Relaxed crystal structures

K3CoO3Br (P63/m), relaxed in r2SCAN+U:
{"group": "P6_3/m", "cell": {"a": 9.076, "c": 4.779}, "sites": [["Co", "2b", 0, 0, 0], ["K", "6h", 0.3553, 0.0635, 0.25], ["O", "6h", 0.1439, 0.1735, 0.25], ["Br", "2c", "1/3", "2/3", 0.25]]}

Rb3CoO3Br (P63/m), relaxed in r2SCAN+U:
{"group": "P6_3/m", "cell": {"a": 9.502, "c": 4.833}, "sites": [["Co", "2b", 0, 0, 0], ["Rb", "6h", 0.3563, 0.0631, 0.25], ["O", "6h", 0.1372, 0.1651, 0.25], ["Br", "2c", "1/3", "2/3", 0.25]]}

Cs3CoO3Br (P-1), relaxed in r2SCAN+U:
{"group": "P-1", "cell": {"a": 4.93, "b": 10.003, "c": 10.003, "alpha": 60.02, "beta": 89.94, "gamma": 89.94}, "sites": [["Cs", "2i", 0.2498, 0.06, 0.6445], ["Cs", "2i", 0.25, 0.2954, 0.0601], ["Cs", "2i", 0.2502, 0.6447, 0.2952], ["Co", "1a", 0, 0, 0], ["Co", "1d", 0.5, 0, 0], ["Br", "2i", 0.25, 0.6665, 0.6665], ["O", "2i", 0.2396, 0.8705, 0.9752], ["O", "2i", 0.2498, 0.1543, 0.8704], ["O", "2i", 0.2605, 0.9755, 0.1542]]}

Rb3CoO3Br (P-1), relaxed in r2SCAN+U:
{"group": "P-1", "cell": {"a": 4.876, "b": 9.481, "c": 9.481, "alpha": 60.02, "beta": 90.02, "gamma": 89.98}, "sites": [["Rb", "2i", 0.2501, 0.0632, 0.6436], ["Rb", "2i", 0.2494, 0.293, 0.0635], ["Rb", "2i", 0.2504, 0.6437, 0.2928], ["Co", "1a", 0, 0, 0], ["Co", "1d", 0.5, 0, 0], ["Br", "2i", 0.25, 0.6664, 0.6665], ["O", "2i", 0.2396, 0.8638, 0.9719], ["O", "2i", 0.2495, 0.1642, 0.8637], ["O", "2i", 0.261, 0.9723, 0.1641]]}
